Relaxed structures from a DFT study of these cases:
- an inhibitor layer of (dimethylamino)dimethyl(octyl)silane (bound by SiMe2(nOct)(NMe2) → SiC12H28N* + ½ H2) on bare Mo(110)
- a full inhibitor layer of (dimethylamino)dimethyl(octyl)silane (bound by SiMe2(nOct)(NMe2) → SiC12H28N* + ½ H2) on bare Mo(110)

They can include metastable forms and reference structures, such as a clean host or a free molecule. Learned potentials proposed many of the starting structures, and made any amorphous part.

A slab (C36H84Mo88N3Si3), relaxed in r2SCAN+rVV10 with the first 44 atoms held:
214
Lattice="12.9631 0 0 -6.1003 11.8623 0 0 0 32.5" pbc="T T F"
Mo 6.482 0 6
Mo 9.15 0.539 6
Mo 11.819 1.078 6
Mo 1.525 1.618 6
Mo 4.194 2.157 6
Mo 6.863 2.696 6
Mo 9.532 3.235 6
Mo -0.762 3.774 6
Mo 1.906 4.314 6
Mo 4.575 4.853 6
Mo 7.244 5.392 6
Mo -3.05 5.931 6
Mo -0.381 6.47 6
Mo 2.288 7.01 6
Mo 4.957 7.549 6
Mo 7.625 8.088 6
Mo -2.669 8.627 6
Mo 0 9.166 6
Mo 2.669 9.706 6
Mo 5.338 10.245 6
Mo -4.957 10.784 6
Mo -2.288 11.323 6
Mo 0 0 8.223
Mo 2.669 0.539 8.223
Mo 5.338 1.078 8.223
Mo 8.007 1.618 8.223
Mo 10.676 2.157 8.223
Mo 0.381 2.696 8.223
Mo 3.05 3.235 8.223
Mo 5.719 3.774 8.223
Mo 8.388 4.314 8.223
Mo -1.906 4.853 8.223
Mo 0.763 5.392 8.223
Mo 3.431 5.931 8.223
Mo 6.1 6.47 8.223
Mo 8.769 7.01 8.223
Mo -1.525 7.549 8.223
Mo 1.144 8.088 8.223
Mo 3.813 8.627 8.223
Mo 6.482 9.166 8.223
Mo -3.813 9.706 8.223
Mo -1.144 10.245 8.223
Mo 1.525 10.784 8.223
Mo 4.194 11.323 8.223
Mo 9.518 3.247 10.44
Mo -0.749 3.766 10.45
Mo 4.585 4.831 10.432
Mo 7.599 8.107 10.423
Mo -0.022 9.17 10.439
Mo -4.934 10.766 10.429
Mo 6.481 0.002 10.461
Mo 9.154 0.535 10.47
Mo 11.809 1.059 10.458
Mo 1.521 1.602 10.459
Mo 4.187 2.16 10.457
Mo 6.887 2.698 10.473
Mo 1.904 4.325 10.473
Mo 7.244 5.405 10.473
Mo 9.896 5.925 10.47
Mo -0.386 6.462 10.482
Mo 2.276 6.995 10.459
Mo 4.952 7.53 10.46
Mo -2.664 8.612 10.468
Mo 2.68 9.713 10.474
Mo 5.34 10.259 10.47
Mo -2.285 11.329 10.461
Mo 12.921 0.027 12.609
Mo 2.686 0.538 12.583
Mo 5.351 1.067 12.603
Mo 8.019 1.603 12.601
Mo 10.652 2.116 12.562
Mo 0.408 2.709 12.583
Mo 3.056 3.249 12.597
Mo 5.68 3.787 12.573
Mo -1.94 4.868 12.585
Mo 3.38 5.962 12.62
Mo 6.113 6.481 12.563
Mo 8.816 6.996 12.61
Mo 1.118 8.048 12.586
Mo 3.892 8.656 12.601
Mo 6.521 9.175 12.569
Mo -3.813 9.721 12.573
Mo -1.139 10.235 12.59
Mo 1.531 10.784 12.59
Mo 8.298 4.28 12.739
Mo -1.509 7.585 12.667
Mo 0.745 5.285 12.757
Mo 4.171 11.2 12.82
C -0.692 1.54 14.28
C -2.714 6.406 14.347
C 2.724 7.486 14.255
H 1.86 8.266 14.368
H 11.245 2.033 14.476
H -2.154 5.413 14.526
H 3.578 8.136 14.603
H -0.006 2.334 14.676
H -2.015 7.154 14.808
H 3.112 3.937 15.102
H 2.168 0.604 15.177
N 8.115 4.528 15.156
H 6.161 5.369 15.154
H 6.921 7.561 15.245
H -5.258 10.39 15.248
H 1.641 2.978 15.276
H 6.219 3.598 15.263
N 4.549 11.221 15.342
H 8.199 2.466 15.423
N 1.34 5.076 15.387
H 9.304 0.969 15.513
H 9.775 3.269 15.53
H 5.471 9.314 15.549
C 2.152 3.871 15.635
C 6.704 4.53 15.59
Si 8.924 6.083 15.633
H 2.46 11.243 15.634
Si 12.139 0.329 15.682
H -0.491 4.093 15.737
C 8.722 3.35 15.799
Si 2.273 6.554 15.797
H 4.701 0.754 15.931
H -2.631 10.507 15.913
C 3.337 11.835 15.919
H -0.523 5.835 16.026
C 7.675 7.413 16.022
H 3.75 9.387 15.988
C 4.701 9.922 16.025
C -5.41 11.141 16.032
C 0.081 4.937 16.135
H 8.21 8.361 16.129
C 1.943 0.147 16.159
H 0.331 8.058 16.209
H 4.338 5.319 16.428
H 4.469 7.038 16.625
C -2.919 11.271 16.649
H 2.364 3.739 16.708
H 6.629 4.584 16.688
H 1.757 0.991 16.836
C 3.805 6.186 16.823
C 1.167 7.68 16.806
C 4.338 0.368 16.895
H 8.612 3.38 16.891
H 9.495 0.02 17.014
H 7.185 7.187 16.976
H 7.388 10.603 16.975
H 7.077 1.116 17.124
H -1.93 7.529 17.136
H 1.749 8.55 17.132
H 4.948 10.066 17.088
H -0.16 10.801 17.12
H 11.049 2.036 17.177
H 0.259 4.758 17.207
H -2.45 4.995 17.225
C 11.847 1.297 17.273
C 9.753 5.782 17.304
H 3.958 1.239 17.449
H -0.203 1.84 17.536
H -3.161 10.739 17.58
H 0.768 7.199 17.7
C -0.608 11.63 17.684
C -2.571 7.046 17.886
C 6.561 0.795 18.038
H 9.001 5.4 18.01
H 11.602 0.648 18.119
H -3.347 7.783 18.122
H 5.316 8.129 18.139
C 3.607 6.025 18.339
H 6.073 1.694 18.439
H 3.227 5.02 18.55
H 9.161 1.703 18.599
H -1.003 11.192 18.612
H 5.71 5.691 18.722
H 2.839 6.72 18.701
H 1.987 11.273 18.662
H -0.617 8.577 18.802
H 6.687 9.962 18.829
H -0.983 6.009 18.87
C 7.574 0.294 19.06
C 4.884 6.279 19.146
C -1.728 6.772 19.127
C 5.261 7.755 19.167
H -4.638 11.847 19.199
H 7.396 7.553 19.34
C 8.592 1.351 19.463
H 4.452 8.321 19.648
H -3.974 9.447 19.597
C -1.009 8.009 19.653
C 6.865 9.58 19.842
H 8.095 2.22 19.903
H -2.354 6.327 19.91
C 6.581 8.081 19.853
H 1.388 9.281 19.9
H 0.937 11.81 19.95
H 0.759 6.89 20.139
H 9.306 0.969 20.196
H 4.749 5.926 20.175
H -1.72 8.676 20.155
C -4.44 11.46 20.202
C -4.684 9.957 20.258
H 6.14 10.094 20.486
H -3.409 11.713 20.457
C 0.148 7.683 20.591
H 1.004 0.129 20.895
H 6.576 7.707 20.884
C 1.037 8.887 20.861
H 3.495 10.164 20.931
H 2.812 7.763 21.3
H -4.483 9.582 21.268
H 0.444 9.691 21.314
H -0.23 7.269 21.534
C 2.244 8.591 21.741
C 3.148 9.806 21.905
H 2.612 10.631 22.381
H 4.027 9.581 22.512
H 1.908 8.239 22.722
